Relaxed structures from a DFT study of W substituting for Ni at the (110) twin boundary in MnP-type NiSi

They can include metastable forms and reference structures, such as a clean host or a free molecule. Learned potentials proposed many of the starting structures, and made any amorphous part.

A slab (Ni71Si72W), relaxed in r2SCAN with the first 24 atoms held:
144
Lattice="5.5689 6.1081 0 -5.5689 6.1081 0 0 0 37.12" pbc="T T F"
Si -1.821 2.359 17.306
Si -1.821 8.467 17.306
Ni 0.339 1.717 17.931
Ni -2.386 4.613 17.909
Ni 3.183 4.613 17.909
Ni 0.339 7.825 17.931
Si 1.032 3.9 18.268
Si 1.032 10.008 18.268
Si -3.737 6.305 18.835
Si 1.832 6.305 18.835
Ni -0.304 5.476 19.248
Ni -3.089 8.527 19.225
Ni 2.48 8.527 19.225
Ni -0.304 11.584 19.248
Si -0.96 3.261 19.644
Si -0.96 9.369 19.644
Si -1.754 6.962 20.218
Si 3.815 6.962 20.218
Ni -2.452 4.786 20.535
Ni 3.117 4.786 20.535
Ni 0.395 1.574 20.56
Ni 0.395 7.682 20.56
Si -4.607 5.432 21.175
Si 0.962 5.431 21.175
Si -1.678 5.714 6.49
Si 3.891 5.714 6.489
Ni 0.268 0.664 6.887
Ni -2.466 3.626 6.942
Ni 3.103 3.626 6.942
Ni 0.268 6.773 6.888
Si 0.972 2.782 7.088
Si 0.972 8.89 7.088
Si -3.854 5.217 7.542
Si 1.715 5.217 7.542
Ni -3.097 7.354 8.02
Ni 2.472 7.354 8.02
Ni -0.347 4.447 8.07
Ni -0.347 10.556 8.071
Si -0.966 6.739 8.691
Si 4.603 6.739 8.69
Si -1.859 2.968 8.977
Si -1.859 9.076 8.977
Ni 0.361 2.299 9.463
Ni -2.452 5.243 9.475
Ni 3.117 5.243 9.476
Ni 0.361 8.407 9.463
Si 0.935 4.535 9.973
Si 0.935 10.643 9.973
Si -3.68 6.992 10.335
Si 1.889 6.992 10.335
Ni 2.45 3.128 10.917
Ni -0.332 6.24 10.872
Ni 5.237 6.24 10.871
Ni 2.45 9.237 10.917
Si -0.926 2.393 11.378
Si -0.926 8.501 11.378
Si -1.857 4.843 11.763
Si 3.712 4.843 11.763
Ni 0.348 10.211 12.25
Ni 0.348 4.103 12.25
Ni -2.437 7.094 12.316
Ni 3.132 7.093 12.315
Si -4.627 6.369 12.769
Si 0.942 6.369 12.77
Si 1.857 2.696 13.176
Si 1.857 8.805 13.175
Ni -0.328 1.974 13.664
Ni -3.115 4.957 13.698
Ni 2.454 4.957 13.698
Ni -0.328 8.082 13.665
Si -0.923 10.34 14.15
Si -0.923 4.232 14.151
Si -1.835 6.657 14.596
Si 3.734 6.657 14.595
Ni -5.215 5.936 15.036
Ni 0.354 5.936 15.037
Ni -2.43 2.81 15.074
Ni -2.43 8.919 15.075
Si 0.942 2.055 15.608
Si 0.942 8.164 15.608
Si -3.677 4.532 15.966
Si 1.892 4.532 15.966
Ni -0.319 3.79 16.379
Ni -0.319 9.899 16.378
Ni -3.121 6.758 16.513
Ni 2.448 6.759 16.511
Si -0.886 6.076 16.999
Si 4.683 6.076 16.999
Si 1.902 3.034 21.477
Si 1.889 9.148 21.458
Ni -0.353 9.84 21.945
Ni -0.331 3.72 21.973
Ni -3.104 6.859 22.119
Ni 2.464 6.862 22.095
Si -0.886 1.487 22.504
Si -0.896 7.606 22.507
Si -1.842 5.122 22.865
Si 3.717 5.13 22.882
Ni -2.434 2.894 23.41
Ni -5.209 5.888 23.411
Ni 0.345 5.878 23.413
Ni -2.43 9.014 23.44
Si 0.947 9.724 23.84
Si 0.977 3.639 23.887
Si 1.837 7.312 24.311
Si -3.681 7.31 24.372
Ni -0.302 1.944 24.751
Ni -3.119 5.051 24.79
Ni 2.456 5.066 24.843
Ni -0.357 8.036 24.754
Si -0.922 5.814 25.348
Si 4.612 5.796 25.281
Si -1.801 3.368 25.62
Si -1.877 9.436 25.735
Ni 0.317 10.177 26.069
Ni 0.402 4.13 26.161
Ni 3.117 7.227 26.178
Ni -2.422 7.193 26.324
Si 0.934 1.889 26.736
Si 0.921 7.912 26.659
Si -3.861 5.548 27.015
Si 1.951 5.494 27.288
Ni 2.407 9.439 27.438
Ni 5.167 6.289 27.509
Ni -0.258 6.18 27.637
Ni 2.51 3.228 27.723
Si -1.01 3.988 27.966
Si -0.794 10.075 28.079
Si 3.604 7.745 28.422
Si -1.663 7.667 28.598
Ni -2.499 5.558 28.737
Ni 0.17 2.268 28.945
Ni 0.498 8.336 28.867
W 3.341 5.436 29.434
Si -4.72 6.101 29.506
Si 0.881 6.14 29.742
Si -3.337 3.831 29.87
Si 1.517 3.792 29.967
Ni -3.3 7.756 30.035
Ni -0.634 4.518 30.088
Ni 2.359 7.713 30.299
Ni 0.04 10.284 30.265
Si -1.841 9.268 30.688
Si -1.292 2.522 30.817

A slab (Ni71Si72W), relaxed in r2SCAN with the first 24 atoms held:
144
Lattice="5.5689 6.1081 0 -5.5689 6.1081 0 0 0 37.12" pbc="T T F"
Si -1.821 2.359 17.306
Si -1.821 8.467 17.306
Ni 0.339 1.717 17.931
Ni -2.386 4.613 17.909
Ni 3.183 4.613 17.909
Ni 0.339 7.825 17.931
Si 1.032 3.9 18.268
Si 1.032 10.008 18.268
Si -3.737 6.305 18.835
Si 1.832 6.305 18.835
Ni -0.304 5.476 19.248
Ni -3.089 8.527 19.225
Ni 2.48 8.527 19.225
Ni -0.304 11.584 19.248
Si -0.96 3.261 19.644
Si -0.96 9.369 19.644
Si -1.754 6.962 20.218
Si 3.815 6.962 20.218
Ni -2.452 4.786 20.535
Ni 3.117 4.786 20.535
Ni 0.395 1.574 20.56
Ni 0.395 7.682 20.56
Si -4.607 5.432 21.175
Si 0.962 5.431 21.175
Si -1.758 5.68 6.453
Si 3.877 5.722 6.482
Si 0.994 2.755 6.788
Ni 0.184 6.761 6.836
Ni 0.244 0.662 6.92
Ni -2.531 3.573 6.915
Ni 3.094 3.619 6.897
Si 0.91 8.87 7.069
Si 1.667 5.199 7.441
Si -3.9 5.177 7.521
Ni -0.378 4.483 7.945
Ni -3.012 7.284 7.855
Ni 2.378 7.325 8.005
Ni -0.405 10.531 8.082
Si -0.964 6.681 8.689
Si 4.513 6.706 8.697
Si -1.893 2.95 8.953
Si -1.936 9.025 8.96
W 0.538 2.354 9.268
Ni 3.037 5.22 9.443
Ni -2.461 5.189 9.455
Ni 0.3 8.401 9.47
Si 0.869 4.666 9.984
Si 0.924 10.621 9.953
Si 1.864 7.01 10.329
Si -3.593 6.918 10.399
Ni 2.471 3.173 10.946
Ni 5.28 6.234 10.867
Ni -0.376 6.291 10.912
Ni 2.423 9.225 10.919
Si -0.943 2.374 11.321
Si -0.949 8.545 11.399
Si -1.876 4.834 11.765
Si 3.732 4.87 11.755
Ni 0.332 4.073 12.201
Ni 3.119 7.103 12.304
Ni 0.366 10.234 12.252
Ni -2.415 7.092 12.367
Si -4.61 6.374 12.79
Si 0.933 6.358 12.782
Si 1.851 2.695 13.171
Si 1.852 8.809 13.181
Ni -0.335 1.972 13.656
Ni -3.107 4.95 13.719
Ni 2.454 4.954 13.683
Ni -0.328 8.08 13.672
Si -0.91 4.222 14.135
Si -0.924 10.339 14.147
Si -1.823 6.645 14.62
Si 3.731 6.654 14.586
Ni -5.215 5.93 15.04
Ni 0.359 5.93 15.043
Ni -2.428 2.806 15.075
Ni -2.432 8.912 15.071
Si 0.938 2.049 15.603
Si 0.944 8.16 15.61
Si -3.676 4.526 15.971
Si 1.898 4.528 15.96
Ni -0.315 3.786 16.375
Ni -0.319 9.894 16.378
Ni -3.123 6.759 16.52
Ni 2.451 6.755 16.514
Si -0.883 6.073 17.003
Si 4.684 6.074 16.999
Si 1.898 3.034 21.468
Si 1.897 9.143 21.467
Ni -0.342 3.723 21.956
Ni -0.342 9.832 21.956
Ni -3.105 6.86 22.113
Ni 2.464 6.86 22.112
Si -0.891 1.494 22.507
Si -0.891 7.603 22.506
Si -1.838 5.129 22.864
Si 3.731 5.129 22.864
Ni -2.436 2.901 23.431
Ni -5.216 5.883 23.408
Ni 0.353 5.883 23.407
Ni -2.435 9.009 23.431
Si 0.953 3.628 23.864
Si 0.954 9.735 23.864
Si -3.719 7.315 24.341
Si 1.851 7.315 24.341
Ni -0.333 1.935 24.758
Ni -3.113 5.061 24.791
Ni 2.456 5.062 24.791
Ni -0.333 8.043 24.758
Si -0.927 5.798 25.323
Si 4.642 5.799 25.324
Si -1.86 3.339 25.685
Si -1.86 9.447 25.685
Ni 0.35 4.076 26.117
Ni 0.35 10.184 26.116
Ni -2.436 7.199 26.231
Ni 3.133 7.199 26.232
Si 0.908 1.816 26.721
Si 0.908 7.924 26.721
Si -3.727 5.486 27.081
Si 1.841 5.486 27.081
Ni 2.439 3.238 27.599
Ni -0.317 6.19 27.611
Ni 5.253 6.19 27.612
Ni 2.439 9.346 27.6
Si -0.971 3.975 27.994
Si -0.971 10.083 27.993
Si -1.796 7.627 28.52
Si 3.774 7.628 28.521
Ni 0.311 2.348 28.91
Ni -2.43 5.444 28.912
Ni 3.139 5.445 28.911
Ni 0.31 8.456 28.91
Si -4.502 6.296 29.512
Si 1.067 6.296 29.512
Si 1.75 3.905 29.874
Si 1.749 10.013 29.875
Ni -0.297 4.685 30.008
Ni -0.298 10.794 30.007
Ni -3.199 7.905 30.16
Ni 2.369 7.905 30.16
Si -1.513 3.047 30.623
Si -1.511 9.154 30.622

A slab (Ni71Si72W), relaxed in r2SCAN with the first 24 atoms held:
144
Lattice="5.5689 6.1081 0 -5.5689 6.1081 0 0 0 37.12" pbc="T T F"
Si -1.821 2.359 17.306
Si -1.821 8.467 17.306
Ni 0.339 1.717 17.931
Ni -2.386 4.613 17.909
Ni 3.183 4.613 17.909
Ni 0.339 7.825 17.931
Si 1.032 3.9 18.268
Si 1.032 10.008 18.268
Si -3.737 6.305 18.835
Si 1.832 6.305 18.835
Ni -0.304 5.476 19.248
Ni -3.089 8.527 19.225
Ni 2.48 8.527 19.225
Ni -0.304 11.584 19.248
Si -0.96 3.261 19.644
Si -0.96 9.369 19.644
Si -1.754 6.962 20.218
Si 3.815 6.962 20.218
Ni -2.452 4.786 20.535
Ni 3.117 4.786 20.535
Ni 0.395 1.574 20.56
Ni 0.395 7.682 20.56
Si -4.607 5.432 21.175
Si 0.962 5.431 21.175
Si -1.728 5.532 6.435
Si 3.802 5.763 6.526
Ni 0.197 0.62 6.879
Ni -2.492 3.457 6.863
Ni 0.094 6.805 6.912
Si 0.865 2.814 6.98
Ni 3.055 3.686 6.963
Si 0.91 8.878 7.102
Si -3.892 5.091 7.461
Si 1.617 5.258 7.513
W -2.947 7.357 7.651
Ni -0.395 4.406 8.02
Ni 2.382 7.347 8.042
Ni -0.384 10.564 8.078
Si 4.545 6.739 8.691
Si -0.889 6.644 8.825
Si -1.904 2.953 8.965
Si -1.824 9.089 9.024
Ni 0.33 2.292 9.392
Ni -2.478 5.188 9.463
Ni 3.056 5.239 9.451
Ni 0.378 8.415 9.508
Si 0.879 4.528 9.964
Si 0.919 10.643 9.98
Si -3.654 7.015 10.19
Si 1.885 6.984 10.378
Ni 2.427 3.144 10.918
Ni 5.231 6.239 10.854
Ni 2.457 9.247 10.92
Ni -0.315 6.246 10.958
Si -0.907 2.391 11.356
Si -0.941 8.514 11.386
Si 3.703 4.852 11.749
Si -1.856 4.832 11.775
Ni 0.345 4.101 12.258
Ni -2.458 7.08 12.264
Ni 3.152 7.099 12.328
Ni 0.344 10.216 12.252
Si -4.629 6.376 12.745
Si 0.974 6.372 12.81
Si 1.862 2.685 13.169
Si 1.861 8.81 13.174
Ni -0.323 1.974 13.66
Ni 2.464 4.944 13.703
Ni -3.124 4.963 13.693
Ni -0.329 8.08 13.657
Si -0.927 4.235 14.154
Si -0.919 10.337 14.153
Si -1.843 6.663 14.577
Si 3.739 6.657 14.599
Ni -5.214 5.937 15.032
Ni 0.352 5.936 15.046
Ni -2.431 2.811 15.075
Ni -2.43 8.92 15.076
Si 0.942 2.057 15.604
Si 0.94 8.162 15.607
Si -3.678 4.533 15.963
Si 1.892 4.531 15.969
Ni -0.319 3.791 16.38
Ni -0.318 9.9 16.383
Ni -3.121 6.759 16.506
Ni 2.448 6.76 16.516
Si -0.89 6.078 17.001
Si 4.684 6.077 16.998
Si 1.898 3.034 21.468
Si 1.897 9.142 21.468
Ni -0.342 3.723 21.957
Ni -0.342 9.831 21.958
Ni -3.105 6.859 22.113
Ni 2.464 6.859 22.113
Si -0.891 1.493 22.507
Si -0.891 7.602 22.508
Si -1.839 5.128 22.865
Si 3.73 5.128 22.865
Ni -2.436 2.899 23.433
Ni -5.216 5.881 23.408
Ni 0.353 5.881 23.409
Ni -2.436 9.008 23.433
Si 0.953 3.625 23.866
Si 0.953 9.733 23.866
Si -3.718 7.312 24.343
Si 1.851 7.312 24.343
Ni -0.333 1.932 24.76
Ni -3.113 5.059 24.794
Ni 2.456 5.059 24.793
Ni -0.333 8.04 24.76
Si -0.927 5.795 25.325
Si 4.643 5.795 25.325
Si -1.861 3.336 25.688
Si -1.861 9.444 25.687
Ni 0.349 4.072 26.119
Ni 0.349 10.18 26.119
Ni -2.436 7.195 26.234
Ni 3.133 7.195 26.234
Si 0.908 1.812 26.724
Si 0.908 7.92 26.724
Si -3.727 5.482 27.084
Si 1.842 5.482 27.084
Ni 2.439 3.233 27.602
Ni -0.317 6.186 27.614
Ni 5.253 6.186 27.615
Ni 2.439 9.341 27.603
Si -0.971 3.97 27.997
Si -0.971 10.078 27.997
Si -1.797 7.621 28.523
Si 3.773 7.622 28.524
Ni 0.311 2.342 28.914
Ni -2.43 5.438 28.916
Ni 3.138 5.439 28.914
Ni 0.309 8.45 28.914
Si -4.502 6.289 29.515
Si 1.066 6.289 29.514
Si 1.75 3.898 29.878
Si 1.748 10.006 29.878
Ni -0.297 4.679 30.012
Ni -0.299 10.788 30.012
Ni -3.2 7.898 30.165
Ni 2.369 7.898 30.164
Si -1.513 3.04 30.626
Si -1.509 9.145 30.626

A slab (Ni71Si72W), relaxed in r2SCAN with the first 24 atoms held:
144
Lattice="5.5689 6.1081 0 -5.5689 6.1081 0 0 0 37.12" pbc="T T F"
Si -1.821 2.359 17.306
Si -1.821 8.467 17.306
Ni 0.339 1.717 17.931
Ni -2.386 4.613 17.909
Ni 3.183 4.613 17.909
Ni 0.339 7.825 17.931
Si 1.032 3.9 18.268
Si 1.032 10.008 18.268
Si -3.737 6.305 18.835
Si 1.832 6.305 18.835
Ni -0.304 5.476 19.248
Ni -3.089 8.527 19.225
Ni 2.48 8.527 19.225
Ni -0.304 11.584 19.248
Si -0.96 3.261 19.644
Si -0.96 9.369 19.644
Si -1.754 6.962 20.218
Si 3.815 6.962 20.218
Ni -2.452 4.786 20.535
Ni 3.117 4.786 20.535
Ni 0.395 1.574 20.56
Ni 0.395 7.682 20.56
Si -4.607 5.432 21.175
Si 0.962 5.431 21.175
Si -1.37 5.673 6.37
Si 3.78 5.815 6.518
Si 1.516 8.944 6.733
Ni 0.299 0.641 6.804
Ni -1.945 3.524 6.826
Ni 2.874 3.67 6.923
Ni 0.27 7.085 7.024
Si 0.713 2.868 7.101
Si -3.591 5.217 7.369
Si 1.598 5.326 7.536
W -0.256 10.324 7.644
Ni 2.625 7.355 7.951
Ni -3.202 7.418 8.059
Ni -0.37 4.58 8.32
Si 4.754 6.681 8.673
Si -1.089 6.802 8.705
Si -1.844 2.985 9.017
Si -1.954 9.115 8.975
Ni 0.338 8.397 9.438
Ni 0.355 2.335 9.539
Ni -2.48 5.275 9.545
Ni 3.147 5.29 9.451
Si 0.904 10.668 9.845
Si 1.021 4.568 10.046
Si 1.91 7.024 10.309
Si -3.704 7 10.367
Ni -0.323 6.246 10.846
Ni 5.244 6.277 10.893
Ni 2.425 9.26 10.894
Ni 2.467 3.13 10.964
Si -0.945 2.418 11.415
Si -0.904 8.496 11.364
Si 3.732 4.865 11.75
Si -1.853 4.843 11.777
Ni 0.352 10.226 12.206
Ni 0.359 4.115 12.28
Ni -2.429 7.091 12.311
Ni 3.129 7.108 12.328
Si -4.626 6.37 12.787
Si 0.947 6.378 12.76
Si 1.863 2.689 13.197
Si 1.847 8.824 13.155
Ni -0.325 1.974 13.683
Ni -3.117 4.967 13.709
Ni 2.465 4.956 13.689
Ni -0.329 8.085 13.659
Si -0.906 10.344 14.131
Si -0.931 4.233 14.16
Si 3.737 6.65 14.603
Si -1.832 6.666 14.593
Ni 0.356 5.933 15.03
Ni -2.436 2.804 15.067
Ni -5.213 5.94 15.052
Ni -2.42 8.93 15.081
Si 0.951 2.057 15.618
Si 0.939 8.161 15.601
Si -3.676 4.528 15.968
Si 1.895 4.536 15.962
Ni -0.318 3.791 16.38
Ni -0.316 9.898 16.374
Ni -3.116 6.756 16.514
Ni 2.446 6.761 16.514
Si -0.883 6.074 16.997
Si 4.681 6.077 17.006
Si 1.897 3.034 21.468
Si 1.898 9.142 21.468
Ni -0.342 3.722 21.957
Ni -0.342 9.831 21.955
Ni -3.105 6.859 22.111
Ni 2.464 6.859 22.113
Si -0.891 1.493 22.507
Si -0.89 7.602 22.507
Si -1.839 5.127 22.865
Si 3.73 5.127 22.864
Ni -2.435 2.899 23.432
Ni -5.216 5.88 23.407
Ni 0.353 5.88 23.408
Ni -2.435 9.007 23.431
Si 0.953 3.624 23.864
Si 0.953 9.732 23.864
Si -3.718 7.312 24.341
Si 1.851 7.312 24.342
Ni -0.333 1.931 24.758
Ni -3.113 5.058 24.793
Ni 2.456 5.058 24.792
Ni -0.333 8.04 24.759
Si -0.926 5.794 25.323
Si 4.643 5.794 25.324
Si -1.86 3.335 25.686
Si -1.86 9.443 25.685
Ni 0.35 4.071 26.117
Ni 0.35 10.18 26.117
Ni -2.436 7.194 26.231
Ni 3.133 7.194 26.233
Si 0.908 1.811 26.722
Si 0.908 7.919 26.722
Si -3.726 5.481 27.083
Si 1.842 5.481 27.081
Ni 2.439 3.232 27.6
Ni -0.317 6.185 27.612
Ni 5.253 6.185 27.612
Ni 2.439 9.34 27.601
Si -0.97 3.969 27.995
Si -0.971 10.077 27.994
Si -1.796 7.621 28.521
Si 3.774 7.622 28.521
Ni 0.311 2.342 28.911
Ni -2.43 5.437 28.914
Ni 3.139 5.439 28.911
Ni 0.31 8.45 28.912
Si -4.502 6.289 29.513
Si 1.067 6.289 29.512
Si 1.751 3.898 29.875
Si 1.748 10.006 29.876
Ni -0.296 4.678 30.009
Ni -0.299 10.787 30.009
Ni -3.199 7.898 30.162
Ni 2.369 7.898 30.161
Si -1.514 3.041 30.624
Si -1.509 9.145 30.624

A slab (Ni71Si72W), relaxed in r2SCAN with the first 24 atoms held:
144
Lattice="5.5689 6.1081 0 -5.5689 6.1081 0 0 0 37.12" pbc="T T F"
Si -1.821 2.359 17.306
Si -1.821 8.467 17.306
Ni 0.339 1.717 17.931
Ni -2.386 4.613 17.909
Ni 3.183 4.613 17.909
Ni 0.339 7.825 17.931
Si 1.032 3.9 18.268
Si 1.032 10.008 18.268
Si -3.737 6.305 18.835
Si 1.832 6.305 18.835
Ni -0.304 5.476 19.248
Ni -3.089 8.527 19.225
Ni 2.48 8.527 19.225
Ni -0.304 11.584 19.248
Si -0.96 3.261 19.644
Si -0.96 9.369 19.644
Si -1.754 6.962 20.218
Si 3.815 6.962 20.218
Ni -2.452 4.786 20.535
Ni 3.117 4.786 20.535
Ni 0.395 1.574 20.56
Ni 0.395 7.682 20.56
Si -4.607 5.432 21.175
Si 0.962 5.431 21.175
Si -1.678 5.712 6.49
Si 3.891 5.712 6.49
Ni 0.268 0.663 6.887
Ni -2.466 3.624 6.941
Ni 3.103 3.624 6.942
Ni 0.268 6.771 6.887
Si 0.972 2.78 7.088
Si 0.972 8.888 7.088
Si -3.854 5.215 7.542
Si 1.715 5.215 7.542
Ni -3.096 7.352 8.019
Ni 2.472 7.353 8.019
Ni -0.346 4.445 8.07
Ni -0.347 10.553 8.07
Si -0.966 6.737 8.691
Si 4.603 6.737 8.691
Si -1.859 2.966 8.977
Si -1.859 9.074 8.977
Ni 0.361 2.297 9.463
Ni -2.452 5.241 9.475
Ni 3.117 5.241 9.475
Ni 0.361 8.406 9.463
Si 0.935 4.533 9.973
Si 0.935 10.641 9.973
Si -3.68 6.99 10.335
Si 1.889 6.99 10.335
Ni 2.45 3.127 10.917
Ni -0.332 6.239 10.872
Ni 5.237 6.238 10.872
Ni 2.45 9.235 10.917
Si -0.925 2.392 11.378
Si -0.926 8.5 11.378
Si -1.857 4.841 11.762
Si 3.712 4.841 11.762
Ni 0.348 4.102 12.25
Ni -2.438 7.092 12.315
Ni 3.132 7.092 12.315
Ni 0.348 10.21 12.25
Si -4.627 6.368 12.769
Si 0.943 6.368 12.77
Si 1.857 2.695 13.176
Si 1.857 8.803 13.175
Ni -0.328 1.972 13.664
Ni -3.115 4.956 13.697
Ni 2.454 4.956 13.698
Ni -0.328 8.08 13.664
Si -0.923 4.23 14.15
Si -0.923 10.339 14.151
Si -1.835 6.656 14.596
Si 3.734 6.656 14.595
Ni -5.215 5.935 15.037
Ni 0.354 5.935 15.036
Ni -2.43 2.81 15.074
Ni -2.43 8.918 15.075
Si 0.942 2.055 15.608
Si 0.942 8.163 15.607
Si -3.677 4.532 15.965
Si 1.891 4.532 15.966
Ni -0.319 3.79 16.379
Ni -0.318 9.898 16.38
Ni -3.121 6.758 16.514
Ni 2.447 6.758 16.512
Si -0.886 6.076 16.999
Si 4.683 6.076 17
Si 1.897 3.035 21.471
Si 1.897 9.144 21.472
Ni -0.342 3.725 21.953
Ni -0.342 9.835 21.952
Ni -3.109 6.867 22.122
Ni 2.46 6.864 22.092
Si -0.888 1.502 22.517
Si -0.902 7.61 22.507
Si -1.844 5.128 22.852
Si 3.74 5.142 22.856
Ni -2.434 2.903 23.442
Ni -5.203 5.901 23.408
Ni 0.334 5.872 23.397
Ni -2.437 9.024 23.438
Si 0.96 3.626 23.858
Si 0.947 9.756 23.868
Si 1.784 7.337 24.266
Si -3.709 7.331 24.377
Ni -0.31 1.944 24.789
Ni -3.102 5.08 24.78
Ni 2.46 5.077 24.775
Ni -0.362 8.069 24.758
Si -0.911 5.827 25.345
Si 4.655 5.808 25.314
Si -1.83 3.383 25.686
Si -1.889 9.464 25.712
Ni 0.383 4.096 26.107
Ni 3.103 7.233 26.062
Ni 0.34 10.207 26.123
Ni -2.421 7.215 26.271
Si 0.906 7.93 26.7
Si 0.873 1.855 26.855
Si -3.672 5.47 27.049
Si 1.903 5.486 27.089
Ni -0.249 6.169 27.638
Ni 2.463 9.35 27.575
Ni 2.462 3.209 27.678
Ni 5.327 6.145 27.657
Si -0.869 3.895 28.02
Si -0.922 10.047 28.013
Si 3.565 7.426 28.213
Si -1.704 7.612 28.576
Ni -2.348 5.416 28.862
Ni 0.419 8.466 28.917
Ni 3.126 5.319 29.023
Si -4.294 6.204 29.527
W -0.152 2.125 29.573
Si 1.119 6.337 29.593
Si 1.641 3.853 29.923
Si 1.795 9.988 29.947
Ni -0.252 10.882 29.994
Ni -0.344 4.767 30.073
Ni 2.616 7.895 30.071
Ni -3.137 7.919 30.192
Si -1.564 9.325 30.613
Si -1.721 3.376 31.076
